Relaxed surfaces of Pt4In3Ga (Pmm2)

Miller indices refer to the conventional cell with roughly a = 4.0 Å, b = 5.5 Å, c = 6.8 Å. A slab's termination, or an adsorbate's site, needn't be the most stable one. Unless it was free, the lattice is the bulk crystal's, which may come from another functional.

A (001) slab (2 Ga, 6 In and 8 Pt atoms), relaxed in r2SCAN with the first 8 atoms held:
16
Lattice="4.0172 0 0 0 5.5825 0 0 0 27.0085" pbc="T T F"
Ga 2.009 0 6.505
Pt 0 1.418 6.983
Pt 0 4.164 6.983
In 2.009 2.791 8.239
In 0 0 9.327
Pt 2.009 1.353 10.609
Pt 2.009 4.23 10.609
In 0 2.791 11.639
Ga 2.009 0 12.886
Pt 0 1.358 13.905
Pt 0 4.224 13.905
In 2.009 2.791 15.169
In 0 0 16.291
Pt 2.009 1.355 17.509
Pt 2.009 4.227 17.509
In 0 2.791 18.5

A (001) slab with H added as an adsorbate (4 Ga, 1 H, 12 In and 16 Pt atoms), relaxed in r2SCAN with the first 16 atoms held:
33
Lattice="4.0172 5.5825 0 -4.0172 5.5825 0 0 0 27.0085" pbc="T T F"
In 0 2.791 6.012
In 0 8.374 6.012
Pt -2.009 4.227 7.003
Pt 2.009 4.227 7.003
Pt -2.009 6.938 7.003
Pt 2.009 6.938 7.003
In 0 0 8.22
In 0 5.582 8.22
In -2.009 2.791 9.343
In 2.009 2.791 9.343
Pt 0 1.358 10.606
Pt 0 4.225 10.606
Pt 0 6.94 10.606
Pt 0 9.807 10.606
Ga -2.009 5.582 11.639
Ga 2.009 5.582 11.639
In 0 2.791 12.869
In 0 8.374 12.874
Pt -2.012 4.238 13.909
Pt 2.012 4.238 13.909
Pt -2.005 6.927 13.909
Pt 2.005 6.927 13.909
In 0 0.022 15.228
In 0 5.56 15.228
In -1.994 2.791 16.268
In 1.994 2.791 16.268
Pt 0 7 17.534
Pt 0 9.747 17.534
Pt 0 1.399 17.677
Pt 0 4.183 17.677
Ga -2.009 5.582 18.121
Ga 2.009 5.582 18.121
H 0 2.791 18.749

A (001) slab with S added as an adsorbate (4 Ga, 12 In, 16 Pt and 1 S atoms), relaxed in r2SCAN with the first 16 atoms held:
33
Lattice="4.0172 5.5825 0 -4.0172 5.5825 0 0 0 27.0085" pbc="T T F"
In 0 2.791 6.012
In 0 8.374 6.012
Pt -2.009 4.227 7.003
Pt 2.009 4.227 7.003
Pt -2.009 6.938 7.003
Pt 2.009 6.938 7.003
In 0 0 8.22
In 0 5.582 8.22
In -2.009 2.791 9.343
In 2.009 2.791 9.343
Pt 0 1.358 10.606
Pt 0 4.225 10.606
Pt 0 6.94 10.606
Pt 0 9.807 10.606
Ga -2.009 5.582 11.639
Ga 2.009 5.582 11.639
In 0 2.791 12.875
In 0 8.374 12.871
Pt -2.023 4.239 13.905
Pt 2.023 4.239 13.905
Pt -1.994 6.926 13.905
Pt 1.994 6.926 13.905
In 0 0.067 15.249
In 0 5.516 15.249
In -1.967 2.791 16.264
In 1.967 2.791 16.264
Pt 0 7.02 17.513
Pt 0 9.727 17.513
Pt 0 1.381 17.765
Pt 0 4.202 17.765
Ga -2.009 5.582 18.056
Ga 2.009 5.582 18.056
S 0 2.791 19.589

A (001) slab with S added as an adsorbate (4 Ga, 12 In, 16 Pt and 1 S atoms), relaxed in r2SCAN with the first 16 atoms held:
33
Lattice="4.0172 5.5825 0 -4.0172 5.5825 0 0 0 27.0085" pbc="T T F"
In 0 2.791 6.012
In 0 8.374 6.012
Pt -2.009 4.227 7.003
Pt 2.009 4.227 7.003
Pt -2.009 6.938 7.003
Pt 2.009 6.938 7.003
In 0 0 8.22
In 0 5.582 8.22
In -2.009 2.791 9.343
In 2.009 2.791 9.343
Pt 0 1.358 10.606
Pt 0 4.225 10.606
Pt 0 6.94 10.606
Pt 0 9.807 10.606
Ga -2.009 5.582 11.639
Ga 2.009 5.582 11.639
In -0.004 2.802 12.881
In 0.004 8.385 12.881
Pt 2.009 4.262 13.879
Pt -2.009 6.909 13.887
Pt 2.009 6.927 13.892
Pt -2.009 4.225 13.964
In 0.008 0.028 15.256
In -0.008 5.611 15.256
In 2.009 2.799 16.177
In 2.009 8.283 16.332
Pt 0.09 1.415 17.638
Pt 0.04 4.132 17.554
Pt -0.09 6.997 17.638
Pt -0.04 9.715 17.554
Ga 2.009 5.666 17.884
Ga -2.009 5.26 18.332
S -2.009 7.298 19.27

A (001) slab with S added as an adsorbate (4 Ga, 12 In, 16 Pt and 1 S atoms), relaxed in r2SCAN with the first 16 atoms held:
33
Lattice="4.0172 5.5825 0 -4.0172 5.5825 0 0 0 27.0085" pbc="T T F"
Ga -2.009 5.582 6.505
Ga 2.009 5.582 6.505
Pt 0 1.418 6.983
Pt 0 4.164 6.983
Pt 0 7.001 6.983
Pt 0 9.747 6.983
In -2.009 2.791 8.239
In 2.009 2.791 8.239
In 0 0 9.327
In 0 5.582 9.327
Pt -2.009 4.23 10.609
Pt 2.009 4.23 10.609
Pt -2.009 6.935 10.609
Pt 2.009 6.935 10.609
In 0 2.791 11.639
In 0 8.374 11.639
Ga -2.009 5.582 12.883
Ga 2.009 5.582 12.876
Pt -0.033 1.358 13.901
Pt 0.033 4.225 13.901
Pt 0.033 6.94 13.901
Pt -0.033 9.807 13.901
In -2.009 2.867 15.208
In -2.009 8.298 15.208
In -3.985 5.582 16.281
In -0.032 5.582 16.281
Pt 2.009 4.242 17.486
Pt 2.009 6.923 17.486
Pt -2.009 4.21 17.674
Pt -2.009 6.955 17.674
In 0 2.791 18.524
In 0 8.374 18.524
S -2.009 5.582 19.582

A (001) slab (4 Ga, 12 In and 16 Pt atoms), relaxed in r2SCAN with the first 16 atoms held:
32
Lattice="4.0172 5.5825 0 -4.0172 5.5825 0 0 0 27.0085" pbc="T T F"
In 0 2.791 6.012
In 0 8.374 6.012
Pt -2.009 4.227 7.003
Pt 2.009 4.227 7.003
Pt -2.009 6.938 7.003
Pt 2.009 6.938 7.003
In 0 0 8.22
In 0 5.582 8.22
In -2.009 2.791 9.343
In 2.009 2.791 9.343
Pt 0 1.358 10.606
Pt 0 4.225 10.606
Pt 0 6.94 10.606
Pt 0 9.807 10.606
Ga -2.009 5.582 11.639
Ga 2.009 5.582 11.639
In 0 2.79 12.875
In 0 8.373 12.875
Pt -2.009 4.235 13.907
Pt 2.009 4.236 13.906
Pt -2.009 6.926 13.905
Pt 2.009 6.926 13.906
In 0 5.58 15.203
In 0 11.162 15.203
In -2.009 8.37 16.267
In 2.009 8.37 16.269
Pt 0.001 1.418 17.545
Pt 0.001 4.157 17.545
Pt -0.001 7.001 17.545
Pt -0.001 9.739 17.545
Ga -2.009 5.576 18.025
Ga 2.009 5.581 18.023
